Relaxed structures: P-3m1 MgI2(0001) on Fd-3m Ge(111)

7 cells of MgI2(0001) on 7 of Ge(111), with [5-1-40] along [2-31]; the film is strained by −3.7% and −3.7% in the plane and +2.1% along its normal. The learned potential PET-MAD placed the film on the substrate, for up to three pairs of terminations. DFT then relaxed up to 6 Å on each side of the interface, with the rest of the substrate held and the rest of the film rigid, and the same atoms of each slab alone.

The interface (98 Ge, 7 H, 42 I and 21 Mg atoms), relaxed in r2SCAN+rVV10:
168
Lattice="-2.0004 10.3944 0 -8.0016 -6.9296 0 0 0 56" pbc="T T F"
H -7.991 -2.309 6.637
H -3.99 -2.309 6.637
H -5.991 1.156 6.637
H -1.99 1.156 6.637
H -7.991 4.621 6.637
H -3.99 4.621 6.637
H -1.99 8.085 6.637
Ge -7.993 -2.308 8.179
Ge -3.992 -2.308 8.179
Ge -5.992 1.157 8.179
Ge -1.992 1.157 8.179
Ge -7.993 4.622 8.179
Ge -3.992 4.622 8.179
Ge -1.992 8.086 8.179
Ge -7.994 -4.618 8.958
Ge -5.993 -1.153 8.958
Ge -1.992 -1.153 8.958
Ge -7.994 2.312 8.958
Ge -3.993 2.312 8.958
Ge -5.993 5.776 8.958
Ge -1.992 5.776 8.958
Ge -7.994 -4.619 11.403
Ge -5.994 -1.154 11.403
Ge -1.993 -1.154 11.403
Ge -7.994 2.31 11.403
Ge -3.993 2.31 11.403
Ge -5.994 5.775 11.403
Ge -1.993 5.775 11.403
Ge -5.994 -3.464 12.225
Ge -7.995 0 12.225
Ge -3.994 0 12.225
Ge -9.995 3.465 12.225
Ge -5.994 3.465 12.225
Ge -1.994 3.465 12.225
Ge -3.994 6.93 12.225
Ge -6.001 -3.465 14.674
Ge -8.002 0 14.674
Ge -4.001 0 14.674
Ge 0 0 14.674
Ge -6.001 3.465 14.674
Ge -2 3.465 14.674
Ge -4.001 6.93 14.674
Ge -8.002 -2.31 15.491
Ge -4.001 -2.31 15.491
Ge -6.001 1.155 15.491
Ge -2 1.155 15.491
Ge -8.002 4.62 15.491
Ge -4.001 4.62 15.491
Ge -2 8.084 15.491
Ge -8.002 -2.31 17.941
Ge -4.001 -2.31 17.941
Ge -6.001 1.155 17.941
Ge -2 1.155 17.941
Ge -8.002 4.62 17.941
Ge -4.001 4.62 17.941
Ge -2 8.084 17.941
Ge -8.002 -4.62 18.757
Ge -6.001 -1.155 18.757
Ge -2 -1.155 18.757
Ge -8.002 2.31 18.757
Ge -4.001 2.31 18.757
Ge -6.001 5.775 18.757
Ge -2 5.775 18.757
Ge -8.002 -4.62 21.207
Ge -6.001 -1.155 21.207
Ge -2 -1.155 21.207
Ge -8.002 2.31 21.207
Ge -4.001 2.31 21.207
Ge -6.001 5.775 21.207
Ge -2 5.775 21.207
Ge -6.001 -3.465 22.024
Ge -8.002 0 22.024
Ge -4.001 0 22.024
Ge 0 0 22.024
Ge -6.001 3.465 22.024
Ge -2 3.465 22.024
Ge -4.001 6.93 22.024
Ge -6.001 -3.471 24.484
Ge -8.023 -0.011 24.478
Ge -3.987 -0.007 24.474
Ge -0.009 0.003 24.482
Ge -6 3.489 24.48
Ge -1.993 3.472 24.484
Ge -3.994 6.934 24.498
Ge -6.004 1.155 25.221
Ge -7.985 -2.307 25.331
Ge -4.012 -2.312 25.308
Ge -2.007 1.167 25.307
Ge -8.013 4.607 25.321
Ge -3.992 4.613 25.325
Ge -1.992 8.103 25.328
Ge -6.011 1.167 27.73
Ge -8.14 -2.396 27.815
Ge -3.886 -2.378 27.799
Ge -1.86 1.105 27.792
Ge -8.033 4.784 27.81
Ge -3.957 4.778 27.823
Ge -2.133 8.027 27.819
Ge -6.014 -1.25 28.097
Ge -8.095 2.374 28.12
Ge -3.909 2.369 28.093
Ge -2.027 -1.129 28.817
Ge -5.999 5.753 28.787
Ge -8.011 -4.614 28.911
Ge -1.968 5.809 28.875
I -5.17 -0.988 31.919
I -8.331 1.491 31.919
I -4.598 2.989 31.919
I -5.772 -4.936 32.04
I -1.444 0.53 32.047
I -4.033 6.94 31.993
I -0.873 4.431 32.06
Mg -4.311 -3.128 33.709
Mg -7.458 -0.658 33.686
Mg -3.742 0.843 33.683
Mg -6.899 3.311 33.678
Mg -3.177 4.802 33.713
Mg -2.611 8.752 33.709
Mg -8.033 -4.611 33.801
I -2.904 -1.305 35.425
I -6.034 1.167 35.377
I -5.461 5.109 35.424
I -1.737 6.623 35.426
I -6.582 -2.773 35.457
I -2.352 2.653 35.459
I -9.164 3.612 35.453
I -5.751 -4.937 39.015
I -5.179 -0.977 39.015
I -1.464 0.508 39.015
I -8.323 1.498 39.015
I -4.608 2.983 39.015
I -0.892 4.468 39.015
I -4.036 6.942 39.015
Mg -8.037 -4.606 40.731
Mg -4.322 -3.121 40.731
Mg -7.465 -0.646 40.731
Mg -3.75 0.839 40.731
Mg -6.894 3.314 40.731
Mg -3.179 4.799 40.731
Mg -2.607 8.759 40.731
I -6.608 -2.791 42.446
I -2.893 -1.306 42.446
I -6.037 1.168 42.446
I -2.322 2.653 42.446
I -9.18 3.643 42.446
I -5.465 5.128 42.446
I -1.75 6.613 42.446
I -5.753 -4.94 45.981
I -5.182 -0.98 45.981
I -1.467 0.504 45.981
I -8.325 1.494 45.981
I -4.61 2.979 45.981
I -0.895 4.464 45.981
I -4.039 6.939 45.981
Mg -8.04 -4.611 47.689
Mg -4.325 -3.126 47.689
Mg -7.469 -0.651 47.689
Mg -3.754 0.834 47.689
Mg -6.897 3.309 47.689
Mg -3.182 4.794 47.689
Mg -2.611 8.754 47.689
I -6.61 -2.795 49.397
I -2.895 -1.31 49.397
I -6.039 1.165 49.397
I -2.324 2.649 49.397
I -9.182 3.639 49.397
I -5.467 5.124 49.397
I -1.752 6.609 49.397

The strained slab of P-3m1 MgI2(0001) alone (42 I and 21 Mg atoms), relaxed in r2SCAN+rVV10:
63
Lattice="-2.0004 10.3944 0 -8.0016 -6.9296 0 0 0 30.72" pbc="T T F"
I -5.77 -4.93 6.697
I -5.198 -0.967 6.695
I -1.482 0.516 6.693
I -8.342 1.504 6.692
I -4.624 2.994 6.697
I -0.91 4.474 6.697
I -4.056 6.95 6.696
Mg -8.055 -4.598 8.407
Mg -4.34 -3.112 8.406
Mg -7.483 -0.638 8.406
Mg -3.769 0.848 8.406
Mg -6.913 3.318 8.405
Mg -3.196 4.809 8.407
Mg -2.625 8.767 8.404
I -6.627 -2.784 10.116
I -2.912 -1.298 10.116
I -6.054 1.174 10.118
I -2.34 2.661 10.116
I -9.199 3.65 10.116
I -5.485 5.132 10.114
I -1.767 6.623 10.117
I -5.768 -4.924 13.647
I -5.196 -0.964 13.647
I -1.481 0.521 13.647
I -8.339 1.51 13.647
I -4.624 2.995 13.647
I -0.909 4.48 13.647
I -4.053 6.955 13.647
Mg -8.053 -4.593 15.362
Mg -4.338 -3.108 15.362
Mg -7.482 -0.633 15.362
Mg -3.767 0.852 15.362
Mg -6.91 3.327 15.362
Mg -3.195 4.811 15.362
Mg -2.624 8.771 15.362
I -6.625 -2.779 17.078
I -2.91 -1.294 17.078
I -6.053 1.181 17.078
I -2.338 2.666 17.078
I -9.197 3.656 17.078
I -5.482 5.141 17.078
I -1.767 6.626 17.078
I -5.77 -4.928 20.613
I -5.199 -0.968 20.613
I -1.484 0.517 20.613
I -8.342 1.507 20.613
I -4.627 2.992 20.613
I -0.912 4.477 20.613
I -4.056 6.952 20.613
Mg -8.057 -4.598 22.32
Mg -4.342 -3.113 22.32
Mg -7.486 -0.638 22.32
Mg -3.771 0.847 22.32
Mg -6.914 3.322 22.32
Mg -3.199 4.807 22.32
Mg -2.628 8.766 22.32
I -6.627 -2.783 24.028
I -2.912 -1.298 24.028
I -6.056 1.177 24.028
I -2.341 2.662 24.028
I -9.199 3.652 24.028
I -5.484 5.137 24.028
I -1.769 6.622 24.028
